Relaxed surfaces of Ta3S2 (P2/c)

Miller indices refer to the conventional cell with roughly a = 8.8 Å, b = 7.5 Å, c = 5.6 Å, beta = 99.1°. A slab's termination, or an adsorbate's site, needn't be the most stable one. Unless it was free, the lattice is the bulk crystal's, which may come from another functional.

A (100) slab (16 S and 24 Ta atoms), relaxed in r2SCAN:
40
Lattice="5.6136 0 0 0 7.5195 0 0 0 30.9175" pbc="T T F"
S 3.462 1.168 7.384
S 0.655 6.351 7.384
Ta 1.411 0.755 8.683
S 0.718 3.1 8.729
S 3.525 4.42 8.729
Ta 4.218 6.764 8.683
Ta 4.227 2.083 9.614
Ta 1.42 5.437 9.614
Ta 0.014 0.007 11.1
Ta 1.414 2.585 11.058
Ta 4.22 4.934 11.058
Ta 2.821 7.513 11.1
Ta 4.196 2.107 12.496
Ta 1.389 5.413 12.496
S 2.101 3.125 13.356
S 4.908 4.395 13.356
Ta 1.399 0.794 13.528
Ta 4.206 6.726 13.528
S 4.891 1.288 14.7
S 2.085 6.232 14.7
S 1.94 1.288 16.217
S 4.746 6.232 16.217
Ta 5.432 0.794 17.39
Ta 2.625 6.726 17.39
S 4.73 3.125 17.562
S 1.923 4.395 17.562
Ta 2.635 2.107 18.421
Ta 5.442 5.413 18.421
Ta 1.203 0.007 19.818
Ta 4.01 7.513 19.818
Ta 5.417 2.585 19.859
Ta 2.611 4.934 19.859
Ta 2.604 2.083 21.303
Ta 5.411 5.437 21.303
Ta 5.42 0.755 22.234
S 0.5 3.1 22.188
S 3.306 4.42 22.188
Ta 2.613 6.764 22.234
S 3.369 1.168 23.534
S 0.562 6.351 23.534

A (210) slab (24 S and 36 Ta atoms), relaxed in r2SCAN:
60
Lattice="5.6136 0 0 1.5894 17.4067 0 0 0 30.0331" pbc="T T F"
S 0.606 0.846 7.502
S 5.076 15.875 7.778
S 3.446 2.917 8.674
Ta 4.171 0.609 8.865
Ta 3.014 16.478 9.059
Ta 1.399 1.904 9.599
Ta 5.795 15.342 10.032
S 0.704 3.889 10.811
Ta 4.21 2.586 11.071
S 6.267 7.335 11.22
Ta 5.617 0.086 11.336
Ta 2.817 0.064 11.352
S 3.518 5.011 11.446
S 6.52 13.59 11.51
Ta 2.94 15.014 11.454
S 3.461 9.356 12.381
Ta 1.404 2.296 12.596
Ta 4.229 7.044 12.558
Ta 1.419 5.427 12.722
Ta 5.82 15.517 12.985
Ta 1.426 8.339 13.306
Ta 4.191 1.145 13.611
Ta 4.21 4.27 13.73
S 3.688 14.428 13.691
Ta 2.978 16.882 13.814
S 6.337 10.32 14.509
Ta 4.235 9.012 14.784
S 2.084 1.576 14.854
Ta 2.807 6.497 15.017
Ta 5.614 6.497 15.017
S 6.358 13.699 14.969
S 6.459 16.702 15.064
Ta 1.379 3.982 15.249
S 3.529 11.418 15.179
S 4.891 2.673 15.524
Ta 4.225 13.518 16.219
Ta 1.404 8.724 16.303
S 3.515 15.972 16.342
Ta 1.422 11.848 16.422
Ta 4.187 4.654 16.727
Ta 1.383 14.884 17.048
Ta 4.194 7.566 17.311
Ta 4.209 10.697 17.437
Ta 1.384 5.95 17.475
S 2.153 3.638 17.652
S 6.297 16.811 18.523
S 2.096 7.983 18.587
Ta 4.263 15.386 18.579
Ta 2.797 12.929 18.682
Ta 5.61 12.908 18.697
S 4.96 5.659 18.813
Ta 1.403 10.407 18.962
S 4.909 9.104 19.222
Ta 1.408 15.059 20.001
Ta 4.214 11.089 20.434
Ta 4.189 13.922 20.974
Ta 1.442 12.385 21.168
S 2.168 10.076 21.359
S 2.127 14.525 22.255
S 5.007 12.147 22.531

A (120) slab (32 S and 48 Ta atoms), relaxed in r2SCAN:
80
Lattice="5.6136 0 0 -2.4348 19.0741 0 0 0 32.8115" pbc="T T F"
S 3.485 0.755 7.47
S 0.604 2.836 8.658
Ta 1.424 0.482 8.86
Ta 1.764 18.063 8.972
S 2.484 15.774 9.124
Ta 4.167 1.835 9.613
Ta -1.095 16.954 9.922
S 3.447 3.807 10.834
S -0.539 11.704 10.898
Ta 1.397 2.444 10.972
Ta 0.377 18.994 11.292
Ta 3.176 19.021 11.292
S -0.347 15.147 11.365
Ta 1.785 16.444 11.452
S 2.295 13.761 11.972
Ta 3.034 11.474 12.305
Ta 0.19 10.022 12.451
Ta 4.207 2.117 12.566
S 0.917 7.741 12.639
Ta -1.044 17.064 12.923
Ta 0.165 12.922 12.983
S 0.703 3.319 13.129
Ta 2.957 8.932 13.421
Ta 1.397 0.98 13.615
S 2.44 16.177 13.82
Ta 1.755 18.529 13.753
S 3.512 3.825 14.32
Ta 3.002 13.57 14.427
S -0.482 14.84 14.389
Ta 1.59 11.042 14.745
Ta -1.211 11.02 14.755
S 3.697 7.153 14.892
Ta 0.214 8.459 14.951
S -0.351 18.144 15.01
S 0.74 5.793 15.489
Ta 1.408 3.442 15.586
Ta 4.204 1.924 15.724
Ta 0.196 13.188 16.056
S 2.463 18.685 16.182
Ta 4.22 4.906 16.399
Ta 2.983 9.078 16.412
S 2.305 14.373 16.629
Ta 1.393 0.795 16.755
Ta 2.999 12.059 17.088
Ta 0.181 10.542 17.225
S 0.849 8.19 17.323
S -0.495 14.914 17.801
Ta 1.376 5.525 17.86
S 3.506 6.83 17.92
Ta 0 2.942 18.066
Ta 2.8 2.964 18.057
Ta 4.201 0.414 18.385
S -0.363 18.218 18.423
S 3.691 10.159 18.492
S 2.328 16.881 18.991
Ta 3.013 14.529 19.059
Ta 0.192 13.004 19.196
Ta 4.246 5.052 19.391
S 0.886 10.664 19.683
Ta 1.424 1.062 19.829
Ta 0.198 15.993 19.888
S 0.673 6.243 20.173
Ta 2.996 11.866 20.246
Ta 1.399 3.962 20.361
Ta 4.169 2.51 20.507
S 4.909 0.223 20.839
Ta 2.983 16.614 21.359
S -0.498 17.91 21.447
Ta 1.592 14.036 21.52
Ta -1.223 14.063 21.52
Ta 0.192 11.539 21.839
S 2.129 2.28 21.914
S 3.756 10.177 21.978
Ta 0.25 16.104 22.889
Ta 3.036 12.148 23.199
S 2.284 17.284 23.688
Ta 3.004 14.995 23.84
Ta 0.165 13.502 23.952
S 0.986 11.148 24.153
S 3.718 13.229 25.342

A (012) slab (40 S and 60 Ta atoms), relaxed in r2SCAN with the first 38 atoms held:
100
Lattice="8.9076 0 0 -1.0016 16.0213 0 0 0 28.1292" pbc="T T F"
Ta 7.25 9.424 11.815
Ta 0.25 1.946 11.879
S 3.697 5.83 11.856
S 4.71 13.885 11.974
Ta 6.749 0.117 12.09
Ta 1.157 9.592 12.273
S 1.878 12.041 12.284
Ta 6.248 6.644 12.635
S 2.379 2.834 12.723
S 6.529 4.224 12.813
Ta 2.66 0.415 12.902
S 6.028 11.039 13.253
Ta 6.749 13.488 13.264
Ta 2.159 6.942 13.447
S 3.196 9.195 13.562
S 5.211 1.228 13.681
Ta -0.25 5.113 13.658
Ta 0.656 13.656 13.722
Ta 0 0 14.065
Ta -0.501 8.011 14.065
Ta 7.25 2.365 14.407
S 2.695 14.793 14.449
Ta 8.156 10.909 14.471
S 4.71 6.826 14.567
Ta 5.747 9.08 14.682
Ta 1.157 2.533 14.865
S 1.878 4.982 14.877
Ta 5.246 15.606 15.227
S 1.377 11.797 15.316
S 5.527 13.187 15.406
Ta 1.658 9.378 15.494
S 6.028 3.981 15.845
Ta 6.749 6.429 15.857
Ta 1.157 15.905 16.039
S 3.196 2.137 16.155
Ta 0.656 6.598 16.314
S 4.209 10.191 16.273
Ta 7.656 14.076 16.25
S 8.167 2.181 7.355
S 7.012 14.121 7.787
Ta 7.563 4.478 7.851
S 7.491 9.306 7.886
S 2.815 6.779 8.151
S 3.072 2.547 8.407
Ta 7.853 11.7 8.521
S 2.687 13.869 8.742
Ta 0.621 5.985 8.925
Ta 0.262 14.169 8.944
Ta 0.78 3.067 9.057
S 5.716 5.164 9.136
Ta 8.277 0.338 9.222
Ta 3.233 4.753 9.363
Ta 7.062 7.277 9.384
Ta 0.359 9.257 9.548
Ta 1.674 11.853 9.692
S 2.768 9.799 9.84
Ta 2.089 0.723 9.863
Ta 6.327 13.801 10.144
S 6.357 11.33 10.297
S 7.091 2.066 10.55
Ta 2.716 7.553 10.493
Ta 7.696 4.548 10.666
S 4.264 0.431 10.921
S 5.295 8.168 10.879
Ta 2.258 14.198 11.212
Ta -0.386 12.163 11.293
Ta 1.537 4.681 11.421
Ta 0.003 7.093 11.462
Ta -0.51 15.085 11.511
Ta 8.416 0.937 16.618
Ta 7.903 8.929 16.667
Ta 6.369 11.34 16.708
Ta 8.292 3.858 16.837
Ta 5.648 1.824 16.917
S 3.642 15.59 17.209
S 2.611 7.853 17.25
Ta 0.21 11.473 17.463
Ta 5.19 8.468 17.636
S 0.815 13.955 17.579
S 1.549 4.692 17.833
Ta 1.579 2.22 17.985
S 5.138 6.222 18.29
Ta 5.817 15.299 18.266
Ta 6.232 4.169 18.437
Ta 7.547 6.764 18.581
Ta 0.844 8.745 18.745
Ta 4.673 11.268 18.766
Ta -0.371 15.683 18.908
S 2.19 10.858 18.993
Ta 7.126 12.954 19.073
Ta 7.644 1.852 19.186
Ta 7.285 10.036 19.204
S 5.219 2.152 19.387
Ta 0.053 4.322 19.608
S 4.834 13.474 19.722
S 5.091 9.242 19.978
S 0.415 6.716 20.244
S 0.894 1.9 20.343
Ta 0.343 11.543 20.278
S -0.261 13.84 20.774

A (010) slab (16 S and 24 Ta atoms), relaxed in r2SCAN:
40
Lattice="5.6136 0 0 1.5894 8.7647 0 0 0 28.6653" pbc="T T F"
S 3.486 2.167 7.368
S 6.524 6.598 7.368
Ta 4.21 0 8.111
Ta 1.443 1.391 8.561
Ta 2.953 7.374 8.561
S 0.707 3.619 9.184
S 3.689 5.146 9.184
Ta 4.19 2.445 9.767
Ta 5.82 6.32 9.767
Ta 5.61 0.012 10.619
Ta 4.4 8.753 10.619
Ta 1.41 2.457 11.349
Ta 2.986 6.308 11.349
S 3.537 3.64 11.824
S 6.473 5.124 11.824
Ta 4.217 1.448 12.685
Ta 5.793 7.316 12.685
Ta 1.403 0 13.17
S 0.709 2.303 13.688
S 3.687 6.461 13.688
S 3.516 2.303 14.977
S 6.494 6.461 14.977
Ta 4.21 0 15.495
Ta 1.41 1.448 15.981
Ta 2.986 7.316 15.981
S 0.73 3.64 16.841
S 3.666 5.124 16.841
Ta 4.217 2.457 17.316
Ta 5.793 6.308 17.316
Ta 2.803 0.012 18.046
Ta 1.593 8.753 18.046
Ta 1.383 2.445 18.898
Ta 3.014 6.32 18.898
S 3.514 3.619 19.482
S 6.496 5.146 19.482
Ta 4.25 1.391 20.104
Ta 5.76 7.374 20.104
Ta 1.403 0 20.554
S 0.679 2.167 21.298
S 3.717 6.598 21.298

A (011) slab (24 S and 36 Ta atoms), relaxed in r2SCAN with the first 20 atoms held:
60
Lattice="8.9076 0 0 -1.0016 9.3302 0 0 0 27.7326" pbc="T T F"
S 5.211 1.073 11.902
S 1.878 5.011 12.007
Ta 7.25 2.367 12.284
Ta 6.749 6.674 12.547
Ta 0 0 12.612
Ta 1.157 2.656 12.677
Ta 0.656 6.963 12.94
S 6.028 4.319 13.216
S 2.695 8.257 13.322
Ta 5.246 9.255 13.844
S 3.196 2.633 14.026
Ta 8.156 4.532 14.423
Ta 2.159 0.437 14.541
S 5.527 6.98 14.688
Ta 8.407 1.635 14.837
S 1.377 5.62 14.987
Ta 5.747 2.833 15.134
Ta 7.656 8.068 15.252
S 4.71 0.637 15.649
Ta 1.658 3.345 15.831
S 2.016 1.381 6.633
S 7.131 5.762 7.118
Ta 7.275 8.178 8.044
Ta 1.597 3.027 8.244
Ta 7.854 3.57 8.209
S 2.785 5.178 8.162
Ta 0.463 5.979 8.234
Ta 0.962 8.996 8.347
S 7.197 1.016 8.507
S 3.152 8.765 9.368
Ta 6.358 6.064 9.464
Ta 0.253 1.251 10.052
S 6.573 3.689 10.219
Ta 2.184 6.644 10.197
Ta -0.476 7.673 10.434
S 2.397 2.382 10.497
Ta 5.733 8.889 10.609
Ta -0.211 4.828 10.791
S 4.699 6.68 11.114
Ta 2.68 0.114 11.391
S 0.917 8.277 16.519
S 4.064 4.345 16.557
Ta 6.205 5.552 16.592
Ta 6.743 0.512 16.957
Ta 7.883 3.259 17.026
Ta 0.128 5.939 17.065
Ta 0.669 0.896 17.415
S 4.724 7.467 17.558
S 2.66 2.194 18.005
Ta 5.248 2.864 18.144
Ta 6.942 7.522 18.492
Ta 4.35 5.437 18.829
Ta 1.007 3.846 18.853
S 5.75 0.756 19.309
Ta 7.346 4.931 19.263
Ta 7.928 1.797 19.408
Ta 0.571 6.725 19.598
S -0.485 9.022 19.816
S 5.404 3.911 20.376
S 2.384 5.327 20.365

A (001) slab (32 S and 48 Ta atoms), relaxed in r2SCAN with the first 30 atoms held:
80
Lattice="8.9076 0 0 0 15.0391 0 0 0 25.9471" pbc="T T F"
Ta 5.747 0.79 11.16
Ta 5.747 8.31 11.16
Ta 6.749 5.417 11.349
Ta 6.749 12.937 11.349
Ta 8.156 2.58 11.593
Ta 8.156 10.1 11.593
Ta 0.656 5.417 11.837
Ta 0.656 12.937 11.837
Ta 1.658 0.79 12.025
Ta 1.658 8.31 12.025
S 1.377 3.123 12.692
S 1.377 10.642 12.692
S 2.695 6.234 12.911
S 2.695 13.754 12.911
Ta 7.906 0 12.974
S 4.209 1.285 13.037
Ta 7.906 7.52 12.974
S 4.209 8.805 13.037
S 5.527 4.397 13.256
S 5.527 11.916 13.256
Ta 5.246 6.729 13.922
Ta 5.246 14.249 13.922
Ta 6.248 2.102 14.111
Ta 6.248 9.622 14.111
Ta 7.656 4.939 14.354
Ta 7.656 12.459 14.354
Ta 0.156 2.102 14.598
Ta 0.156 9.622 14.598
Ta 1.157 6.729 14.787
Ta 1.157 14.249 14.787
S 6.986 0.659 6.554
S 6.272 8.286 6.881
S 6.868 4.355 7.464
S 6.829 11.902 7.52
Ta 0.194 0.036 7.662
S 1.894 4.432 8.238
Ta 6.355 6.549 8.441
Ta 6.458 14.238 8.469
Ta 7.228 2.075 8.619
Ta 7.219 9.647 8.591
Ta 8.627 12.493 9.043
Ta 8.586 4.688 9.162
Ta 1.075 2.184 9.252
Ta 0.979 9.617 9.429
Ta 2.121 14.368 9.504
Ta 2.023 6.484 9.552
S 1.997 11.937 9.688
S 3.154 8.644 10.037
S 3.243 1.437 10.077
S 4.689 6.153 10.074
Ta 8.345 7.466 10.096
S 4.723 13.759 10.094
Ta 8.405 0.044 10.284
S 6.026 10.643 10.442
S 6.049 3.144 10.469
S 0.856 4.376 15.478
S 0.878 11.916 15.505
Ta 7.407 7.475 15.663
Ta 7.467 0.053 15.851
S 2.215 1.366 15.873
S 3.662 6.082 15.87
S 2.181 8.799 15.853
S 3.751 13.915 15.91
S 4.908 10.622 16.259
Ta 4.881 1.036 16.395
Ta 4.783 8.191 16.443
Ta 5.926 12.941 16.518
Ta 5.83 5.336 16.695
Ta 7.226 2.832 16.785
Ta 7.185 10.065 16.904
Ta 8.584 5.444 17.328
Ta 8.593 12.911 17.357
Ta 0.549 0.97 17.506
Ta 0.446 8.32 17.478
S 5.011 3.087 17.709
Ta 6.71 7.484 18.285
S 0.076 10.657 18.427
S 0.036 3.165 18.483
S 0.632 14.272 19.066
S 8.826 6.86 19.393

A (110) slab (16 S and 24 Ta atoms), relaxed in r2SCAN:
40
Lattice="5.6136 0 0 1.5894 11.5483 0 0 0 28.3298" pbc="T T F"
S 5.076 11.151 7.516
S 0.61 1.95 8.012
Ta 3.015 11.318 8.922
Ta 4.174 1.285 9.225
Ta 5.799 9.931 9.484
S 3.458 3.538 9.788
Ta 1.408 2.282 10.332
S 6.519 7.799 10.33
Ta 2.939 9.168 10.726
Ta 0.008 0.005 11.403
Ta 4.411 11.529 11.412
Ta 4.22 2.457 11.949
S 0.713 3.774 12.119
Ta 5.821 9.159 12.341
S 3.686 7.905 12.661
S 3.525 4.596 13.114
Ta 1.405 1.695 13.303
S 6.357 6.82 13.641
Ta 2.98 10.189 13.563
Ta 4.195 0.288 13.901
Ta 1.418 4.609 14.429
S 6.46 9.625 14.689
Ta 4.223 6.255 14.767
Ta 4.208 3.201 15.027
S 2.089 0.3 15.216
S 3.517 8.54 15.669
Ta 1.382 7.286 15.988
S 4.9 1.122 16.211
Ta 1.394 2.44 16.381
Ta 2.792 4.915 16.918
Ta 5.606 4.891 16.926
Ta 4.264 7.276 17.604
Ta 4.206 2.614 17.997
S 6.298 8.646 17.999
S 2.156 1.358 18.542
Ta 1.404 6.513 18.846
Ta 1.44 3.611 19.105
Ta 4.188 5.126 19.408
S 5.004 2.946 20.318
S 2.127 5.294 20.814

A (10-2) slab (32 S and 48 Ta atoms), relaxed in r2SCAN with the first 38 atoms held:
80
Lattice="7.5195 0 0 0 17.6977 0 0 0 26.0205" pbc="T T F"
S 4.397 6.677 11.24
S 3.123 15.526 11.24
Ta 0.79 2.617 11.279
Ta 6.729 11.466 11.279
Ta 5.417 1.607 11.413
S 1.285 5.356 11.444
Ta 2.102 10.455 11.413
S 6.234 14.205 11.444
Ta 2.58 0.193 11.62
Ta 4.939 9.042 11.62
S 6.234 3.879 11.797
Ta 2.102 7.628 11.828
S 1.285 12.728 11.797
Ta 5.417 16.477 11.828
S 3.123 2.558 12
Ta 6.729 6.618 11.961
S 4.397 11.407 12
Ta 0.79 15.467 11.961
Ta 0 0.386 13.01
Ta 0 9.235 13.01
S 3.123 7.063 14.021
S 4.397 15.912 14.021
Ta 6.729 3.003 14.059
Ta 0.79 11.852 14.059
Ta 2.102 1.993 14.193
S 6.234 5.742 14.224
Ta 5.417 10.842 14.193
S 1.285 14.591 14.224
Ta 4.939 0.579 14.4
Ta 2.58 9.428 14.4
S 1.285 4.265 14.577
Ta 5.417 8.015 14.608
S 6.234 13.114 14.577
Ta 2.102 16.863 14.608
Ta 0.79 7.004 14.741
Ta 6.729 15.853 14.741
S 4.397 2.944 14.78
S 3.123 11.793 14.78
S 0.707 15.174 7.252
Ta 0.05 17.508 7.614
S 3.152 10.483 7.722
S 6.536 5.18 8.037
S 3.101 6.473 8.144
S 4.349 15.306 8.219
Ta 6.879 2.274 8.704
Ta 1.035 10.916 8.847
Ta 2.163 1.173 8.901
S 4.479 2.19 8.909
S 1.445 3.491 8.927
Ta 5.4 9.941 8.947
S 6.579 12.333 8.901
Ta 5.484 7.107 9.118
Ta 2.109 16.092 9.107
Ta 4.993 17.507 9.053
Ta 0.927 6.115 9.244
Ta 2.862 8.6 9.206
Ta 6.702 15.153 9.235
Ta 0.053 8.701 10.116
Ta 0.015 17.685 10.298
Ta 0.015 9.634 15.722
Ta 0.053 0.92 15.904
Ta 2.862 1.022 16.815
Ta 0.927 3.506 16.776
Ta 6.702 12.166 16.785
Ta 5.484 2.514 16.903
Ta 2.109 11.227 16.913
Ta 4.993 9.812 16.968
S 1.445 6.13 17.094
S 4.479 7.432 17.112
Ta 2.163 8.448 17.12
S 6.579 14.985 17.119
Ta 5.4 17.378 17.074
Ta 1.035 16.403 17.173
Ta 6.879 7.347 17.316
S 4.349 12.013 17.801
S 3.101 3.148 17.876
S 6.536 4.441 17.984
S 3.152 16.836 18.298
Ta 0.05 9.811 18.407
S 0.707 12.145 18.768
